Relaxed crystal structures

NaBaNdWO6 (F-43m), relaxed in r2SCAN:
{"group": "F-43m", "cell": {"a": 8.485}, "sites": [["Na", "4a", 0, 0, 0], ["Ba", "4b", 0.5, 0.5, 0.5], ["Nd", "4c", 0.25, 0.25, 0.25], ["W", "4d", 0.75, 0.75, 0.75], ["O", "24g", 0.5236, 0.25, 0.25]]}

KSrTbWO6 (F-43m), relaxed in r2SCAN:
{"group": "F-43m", "cell": {"a": 8.302}, "sites": [["K", "4a", 0, 0, 0], ["Sr", "4b", 0.5, 0.5, 0.5], ["Tb", "4c", 0.25, 0.25, 0.25], ["W", "4d", 0.75, 0.75, 0.75], ["O", "24g", 0.5189, 0.25, 0.25]]}

BaSrNdSbO6 (F-43m), relaxed in r2SCAN:
{"group": "F-43m", "cell": {"a": 8.55}, "sites": [["Ba", "4a", 0, 0, 0], ["Sr", "4b", 0.5, 0.5, 0.5], ["Nd", "4c", 0.25, 0.25, 0.25], ["Sb", "4d", 0.75, 0.75, 0.75], ["O", "24g", 0.5183, 0.25, 0.25]]}

Ba2YSbO6 (Fm-3m), relaxed in r2SCAN:
{"group": "Fm-3m", "cell": {"a": 8.439}, "sites": [["Ba", "8c", 0.25, 0.25, 0.25], ["Y", "4a", 0, 0, 0], ["Sb", "4b", 0.5, 0.5, 0.5], ["O", "24e", 0.2638, 0, 0]]}
